Relaxed surfaces of VNi15Al4 (P4/mmm)

Miller indices refer to the conventional cell with roughly a = 3.5 Å, c = 17.6 Å. A slab's termination, or an adsorbate's site, needn't be the most stable one. Unless it was free, the lattice is the bulk crystal's, which may come from another functional.

A (115) slab (16 Al, 60 Ni and 4 V atoms, net moment 15.8 μB), relaxed in r2SCAN:
80
Lattice="4.9863 0 0 2.4931 21.5433 0 0 0 20.7091" pbc="T T F"
Al 4.986 2.869 7.225
Al 2.493 7.169 7.242
Al 4.986 11.484 7.232
Al 2.493 15.787 7.239
Ni 2.493 2.837 7.348
Ni 3.729 17.96 7.337
Ni 6.243 17.96 7.337
Ni 2.493 20.092 7.324
Ni 1.249 0.704 7.366
Ni 3.737 0.704 7.366
Ni 1.249 5.009 7.365
Ni 3.737 5.009 7.365
Ni 4.986 7.161 7.364
Ni 1.247 9.326 7.36
Ni 3.739 9.326 7.36
Ni 2.493 11.479 7.354
Ni 3.744 13.642 7.35
Ni 6.228 13.642 7.35
Ni 4.986 15.797 7.392
V 4.986 20.098 7.385
V 2.493 18.664 9.238
Ni 4.986 1.421 9.345
Ni 1.236 3.556 9.331
Ni 3.75 3.556 9.331
Ni 2.493 5.732 9.334
Ni 1.257 7.878 9.332
Ni 3.73 7.878 9.332
Ni 4.986 10.058 9.33
Ni 3.745 12.197 9.325
Ni 6.228 12.197 9.325
Al 4.986 14.343 9.344
Ni 2.493 14.379 9.326
Ni 4.986 18.643 9.345
Ni 3.738 20.784 9.336
Ni 6.234 20.784 9.336
Al 2.493 1.416 9.367
Al 4.986 5.723 9.371
Al 2.493 10.043 9.367
Ni 3.737 16.534 9.369
Ni 6.236 16.534 9.369
Al 2.493 4.287 11.342
Al 4.986 8.608 11.338
Al 2.493 12.915 11.342
Ni 3.743 19.34 11.34
Ni 6.23 19.34 11.34
Ni 1.241 2.134 11.384
Ni 3.745 2.134 11.384
Ni 4.986 4.273 11.379
Ni 1.257 6.453 11.377
Ni 3.73 6.453 11.377
Ni 2.493 8.598 11.375
Ni 3.75 10.774 11.378
Ni 6.223 10.774 11.378
Ni 4.986 12.909 11.364
Ni 3.741 15.089 11.373
Ni 6.231 15.089 11.373
Ni 2.493 17.231 11.364
Al 2.493 21.531 11.365
Ni 4.986 21.494 11.383
V 4.986 17.21 11.471
Ni 1.247 5.005 13.349
Ni 3.739 5.005 13.349
Ni 4.986 7.169 13.345
Ni 1.249 9.321 13.344
Ni 3.737 9.321 13.344
Ni 3.737 13.626 13.343
Ni 6.235 13.626 13.343
V 2.493 15.776 13.324
Ni 2.493 20.077 13.317
Ni 1.242 0.689 13.359
Ni 3.744 0.689 13.359
Ni 2.493 2.851 13.356
Ni 2.493 11.494 13.361
Ni 4.986 15.782 13.385
Ni 3.75 17.913 13.372
Ni 6.222 17.913 13.372
Al 4.986 2.846 13.477
Al 2.493 7.161 13.467
Al 4.986 11.462 13.485
Al 4.986 20.086 13.47

A (115) slab with H2O added as an adsorbate (16 Al, 2 H, 60 Ni, 1 O and 4 V atoms, net moment 15.7 μB), relaxed in r2SCAN with the first 40 atoms held:
83
Lattice="4.9863 0 0 2.4931 21.5433 0 0 0 20.7091" pbc="T T F"
Al 4.986 2.869 5.975
Al 2.493 7.169 5.992
Al 4.986 11.484 5.982
Al 2.493 15.787 5.989
Ni 1.249 0.704 6.116
Ni 3.737 0.704 6.116
Ni 2.493 2.837 6.098
Ni 1.249 5.009 6.115
Ni 3.737 5.009 6.115
Ni 4.986 7.161 6.114
Ni 1.247 9.326 6.11
Ni 3.739 9.326 6.11
Ni 2.493 11.479 6.104
Ni 3.744 13.642 6.1
Ni 6.228 13.642 6.1
Ni 4.986 15.797 6.142
Ni 3.729 17.96 6.087
Ni 6.243 17.96 6.087
Ni 2.493 20.092 6.074
V 4.986 20.098 6.135
V 2.493 18.664 7.988
Al 2.493 1.416 8.117
Ni 4.986 1.421 8.095
Ni 1.236 3.556 8.081
Ni 3.75 3.556 8.081
Ni 2.493 5.732 8.084
Al 4.986 5.723 8.121
Ni 1.257 7.878 8.082
Ni 3.73 7.878 8.082
Al 2.493 10.043 8.117
Ni 4.986 10.058 8.08
Ni 3.745 12.197 8.075
Ni 6.228 12.197 8.075
Al 4.986 14.343 8.094
Ni 2.493 14.379 8.076
Ni 3.737 16.534 8.119
Ni 6.236 16.534 8.119
Ni 4.986 18.643 8.095
Ni 3.738 20.784 8.086
Ni 6.234 20.784 8.086
Ni 1.241 2.134 10.134
Ni 3.745 2.134 10.134
Al 2.493 4.287 10.092
Ni 4.986 4.273 10.129
Ni 1.256 6.453 10.127
Ni 3.729 6.453 10.127
Ni 2.493 8.597 10.125
Al 4.986 8.607 10.088
Ni 3.75 10.773 10.129
Ni 6.222 10.773 10.129
Al 2.493 12.907 10.081
Ni 4.985 12.911 10.105
Ni 3.731 15.088 10.13
Ni 6.246 15.092 10.138
Ni 2.493 17.219 10.123
Ni 3.741 19.339 10.087
Ni 6.23 19.34 10.085
Al 2.493 21.532 10.114
Ni 4.986 21.494 10.132
V 4.984 17.203 10.194
Ni 1.241 0.69 12.109
Ni 3.744 0.69 12.109
Ni 2.493 2.852 12.105
Ni 1.247 5.006 12.098
Ni 3.738 5.006 12.098
Ni 4.986 7.169 12.095
Ni 1.248 9.32 12.094
Ni 3.737 9.32 12.094
Ni 2.492 11.493 12.111
Ni 3.737 13.612 12.078
Ni 6.232 13.61 12.071
Ni 4.979 15.784 12.099
Ni 3.752 17.92 12.109
Ni 6.213 17.924 12.1
Ni 2.492 20.077 12.062
Al 4.986 2.847 12.228
Al 2.493 7.163 12.219
Al 4.986 11.46 12.237
V 2.501 15.775 12.215
Al 4.985 20.088 12.22
O 2.332 15.703 14.367
H 6.505 16.201 14.546
H 2.122 14.776 14.554

A (115) slab with NH3 added as an adsorbate (16 Al, 3 H, 1 N, 60 Ni and 4 V atoms, net moment 15.7 μB), relaxed in r2SCAN with the first 40 atoms held:
84
Lattice="4.9863 0 0 2.4931 21.5433 0 0 0 20.7091" pbc="T T F"
Al 4.986 2.869 5.975
Al 2.493 7.169 5.992
Al 4.986 11.484 5.982
Al 2.493 15.787 5.989
Ni 1.249 0.704 6.116
Ni 3.737 0.704 6.116
Ni 2.493 2.837 6.098
Ni 1.249 5.009 6.115
Ni 3.737 5.009 6.115
Ni 4.986 7.161 6.114
Ni 1.247 9.326 6.11
Ni 3.739 9.326 6.11
Ni 2.493 11.479 6.104
Ni 3.744 13.642 6.1
Ni 6.228 13.642 6.1
Ni 4.986 15.797 6.142
Ni 3.729 17.96 6.087
Ni 6.243 17.96 6.087
Ni 2.493 20.092 6.074
V 4.986 20.098 6.135
V 2.493 18.664 7.988
Al 2.493 1.416 8.117
Ni 4.986 1.421 8.095
Ni 1.236 3.556 8.081
Ni 3.75 3.556 8.081
Ni 2.493 5.732 8.084
Al 4.986 5.723 8.121
Ni 1.257 7.878 8.082
Ni 3.73 7.878 8.082
Al 2.493 10.043 8.117
Ni 4.986 10.058 8.08
Ni 3.745 12.197 8.075
Ni 6.228 12.197 8.075
Al 4.986 14.343 8.094
Ni 2.493 14.379 8.076
Ni 3.737 16.534 8.119
Ni 6.236 16.534 8.119
Ni 4.986 18.643 8.095
Ni 3.738 20.784 8.086
Ni 6.234 20.784 8.086
Ni 1.241 2.134 10.134
Ni 3.745 2.134 10.134
Al 2.493 4.287 10.092
Ni 4.986 4.273 10.129
Ni 1.257 6.453 10.127
Ni 3.73 6.453 10.127
Ni 2.493 8.597 10.125
Al 4.986 8.607 10.088
Ni 3.751 10.772 10.128
Ni 6.222 10.772 10.128
Al 2.493 12.908 10.082
Ni 4.986 12.912 10.105
Ni 3.729 15.09 10.133
Ni 6.243 15.09 10.133
Ni 2.493 17.217 10.124
Ni 3.741 19.339 10.086
Ni 6.231 19.339 10.086
Al 2.493 21.531 10.114
Ni 4.986 21.494 10.133
V 4.986 17.202 10.19
Ni 1.242 0.688 12.109
Ni 3.745 0.688 12.109
Ni 2.493 2.851 12.105
Ni 1.247 5.005 12.099
Ni 3.739 5.005 12.099
Ni 4.986 7.169 12.095
Ni 1.249 9.32 12.095
Ni 3.737 9.32 12.095
Ni 2.493 11.493 12.11
Ni 3.739 13.615 12.077
Ni 6.234 13.615 12.077
Ni 4.986 15.782 12.099
Ni 3.756 17.921 12.102
Ni 6.216 17.921 12.102
Ni 2.493 20.076 12.063
Al 4.986 2.846 12.228
Al 2.493 7.163 12.219
Al 4.986 11.461 12.235
V 2.493 15.774 12.234
Al 4.986 20.086 12.222
N 2.493 15.768 14.412
H 2.493 14.819 14.771
H 3.316 16.25 14.756
H 6.656 16.25 14.756
